Relaxed crystal structures

Fe4CoAl2 (I4/mmm), relaxed in r2SCAN:
{"group": "I4/mmm", "cell": {"a": 2.918, "c": 19.561}, "sites": [["Co", "2a", 0, 0, 0], ["Al", "4e", 0, 0, 0.4296], ["Fe", "4e", 0, 0, 0.1476], ["Fe", "4e", 0, 0, 0.2867]]}
